Relaxed surfaces of YNi2Si2 (I4/mmm)

Miller indices refer to the conventional cell with roughly a = 3.9 Å, c = 9.5 Å. A slab's termination, or an adsorbate's site, needn't be the most stable one. Unless it was free, the lattice is the bulk crystal's, which may come from another functional.

A (103) slab (12 Ni, 12 Si and 6 Y atoms), relaxed in r2SCAN:
30
Lattice="3.9538 0 0 -1.9769 7.5868 0 0 0 28.8616" pbc="T T F"
Ni 1.977 1.341 7.97
Si 0 6.7 8.014
Y 1.977 4.509 8.335
Si 0 2.236 8.44
Ni 1.977 7.492 8.825
Ni 0 5.947 10.15
Si 0 3.675 10.438
Y 1.977 1.398 10.737
Si 1.977 6.672 11.001
Ni 1.977 4.396 11.343
Ni 0 2.87 12.594
Si 0 0.608 12.899
Y 0 5.884 13.197
Si 1.977 3.598 13.487
Ni 1.977 1.326 13.822
Ni 1.977 7.386 15.04
Si 1.977 5.114 15.374
Y 0 2.828 15.665
Si 1.977 0.517 15.962
Ni 0 5.842 16.268
Ni 1.977 4.316 17.519
Si 1.977 2.04 17.861
Y 1.977 7.314 18.124
Si 0 5.037 18.424
Ni 0 2.765 18.711
Ni 1.977 1.22 20.037
Si 0 6.475 20.422
Y 1.977 4.202 20.527
Si 0 2.011 20.847
Ni 1.977 7.371 20.892

A (001) slab (6 Ni, 6 Si and 3 Y atoms), relaxed in r2SCAN with the first 5 atoms held:
15
Lattice="3.9538 0 0 0 3.9538 0 0 0 28.2782" pbc="T T F"
Si 1.977 1.977 12.381
Ni 1.977 0 13.531
Ni 0 1.977 13.531
Si 0 0 14.681
Y 1.977 1.977 15.897
Si 0 0 7.786
Ni 1.977 0 8.803
Ni 0 1.977 8.803
Si 1.977 1.977 9.945
Y 0 0 11.212
Si 0 0 17.09
Ni 1.977 0 18.274
Ni 0 1.977 18.274
Si 1.977 1.977 19.466
Y 0 0 20.379

A (104) slab (22 Ni, 22 Si and 11 Y atoms), relaxed in r2SCAN with the first 20 atoms held:
55
Lattice="3.9538 0 0 0 18.4301 0 0 0 26.4653" pbc="T T F"
Ni 1.977 3.644 11.71
Si 1.977 5.931 11.682
Y 0 8.251 11.71
Si 1.977 10.572 11.739
Ni 1.977 12.859 11.71
Ni 0 1.948 12.725
Ni 0 11.163 12.725
Si 0 13.449 12.697
Y 1.977 15.77 12.725
Si 0 18.091 12.754
Ni 1.977 0.251 13.74
Si 1.977 2.538 13.712
Y 0 4.859 13.74
Ni 1.977 9.466 13.74
Si 1.977 7.179 13.769
Si 0 10.056 14.727
Ni 0 7.77 14.755
Y 1.977 12.377 14.755
Si 0 14.698 14.784
Ni 0 16.985 14.755
Ni 1.977 1.094 7.916
Si 1.977 17.343 7.865
Si 0 1.905 8.515
Y 1.977 4.158 8.749
Si 0 6.378 8.738
Ni 0 17.989 8.659
Ni 0 8.595 8.95
Ni 1.977 7.055 9.635
Si 1.977 9.411 9.553
Si 1.977 13.928 9.704
Ni 1.977 16.197 9.73
Y 0 11.682 9.757
Y 1.977 0.761 10.724
Si 0 3.039 10.703
Ni 0 5.324 10.74
Ni 0 14.555 10.653
Si 0 16.852 10.662
Ni 1.977 15.292 15.735
Y 0 1.465 15.773
Si 1.977 3.773 15.806
Ni 1.977 6.093 15.771
Si 1.977 17.581 15.762
Ni 0 4.418 16.723
Y 1.977 8.965 16.7
Si 0 6.723 16.821
Ni 0 13.581 16.832
Si 0 11.228 16.902
Ni 1.977 12.036 17.509
Si 1.977 14.253 17.75
Y 0 16.472 17.713
Si 1.977 0.293 17.94
Ni 1.977 2.645 17.855
Ni 0 1.119 18.526
Y 1.977 5.455 18.587
Si 0 3.342 18.75

A (112) slab (12 Ni, 12 Si and 6 Y atoms), relaxed in r2SCAN:
30
Lattice="5.4957 0 0 0 5.5916 0 0 0 28.572" pbc="T T F"
Si 2.995 0 7.677
Y 4.079 2.796 8.28
Ni 1.338 1.311 8.421
Ni 1.338 4.281 8.421
Si 5.054 0 8.848
Si 1.594 2.796 10.057
Y 2.652 0 10.722
Ni 5.388 1.397 10.665
Ni 5.388 4.194 10.665
Si 3.688 2.796 11.278
Si 0.188 0 12.465
Ni 3.987 1.395 13.062
Y 1.234 2.796 13.08
Ni 3.987 4.196 13.062
Si 2.282 0 13.717
Si 4.249 2.796 14.855
Y 5.297 0 15.492
Ni 2.544 1.401 15.51
Ni 2.544 4.191 15.51
Si 0.847 2.796 16.107
Si 2.843 0 17.294
Ni 1.143 1.399 17.907
Y 3.879 2.796 17.85
Ni 1.143 4.193 17.907
Si 4.937 0 18.515
Si 1.477 2.796 19.724
Ni 5.193 1.485 20.151
Ni 5.193 4.106 20.151
Y 2.452 0 20.292
Si 3.537 2.796 20.895

A (105) slab (24 Ni, 24 Si and 12 Y atoms), relaxed in r2SCAN:
60
Lattice="3.9538 0 0 0 21.9172 0 0 0 25.5424" pbc="T T F"
Y 0 0.092 7.874
Si 1.977 2.213 7.909
Si 0 13.205 8.059
Ni 1.977 4.404 8.347
Ni 0 15.375 8.32
Ni 0 2.822 8.884
Ni 1.977 13.771 8.922
Si 0 5.18 8.998
Si 1.977 16.11 9.02
Y 1.977 7.406 9.43
Y 0 18.356 9.431
Si 1.977 20.597 9.507
Si 0 9.65 9.632
Ni 1.977 0.965 9.831
Ni 0 11.912 9.828
Ni 1.977 10.197 10.607
Ni 0 21.11 10.633
Si 0 1.505 10.827
Si 1.977 12.473 10.815
Y 1.977 3.816 11.049
Y 0 14.814 11.11
Si 0 6.105 11.273
Si 1.977 17.069 11.276
Ni 0 8.371 11.527
Ni 1.977 19.372 11.469
Ni 1.977 6.606 12.327
Ni 0 17.581 12.32
Si 1.977 8.901 12.518
Si 0 19.864 12.556
Y 1.977 0.243 12.737
Y 0 11.234 12.805
Si 0 2.577 13.025
Si 1.977 13.531 12.986
Ni 0 4.872 13.216
Ni 1.977 15.814 13.222
Ni 1.977 3.107 14.016
Ni 0 14.024 14.073
Si 1.977 5.373 14.269
Si 0 16.326 14.267
Y 1.977 18.581 14.432
Y 0 7.662 14.493
Si 1.977 9.972 14.715
Si 0 20.922 14.727
Ni 0 1.281 14.936
Ni 1.977 12.285 14.909
Ni 0 10.512 15.712
Ni 1.977 21.483 15.714
Si 1.977 1.828 15.91
Si 0 12.799 16.036
Y 0 4.071 16.112
Y 1.977 15.039 16.112
Si 1.977 6.298 16.544
Si 0 17.285 16.522
Ni 0 19.624 16.621
Ni 1.977 8.656 16.658
Ni 0 7.074 17.195
Ni 1.977 18.02 17.223
Si 1.977 20.19 17.484
Si 0 9.265 17.634
Y 1.977 11.386 17.668
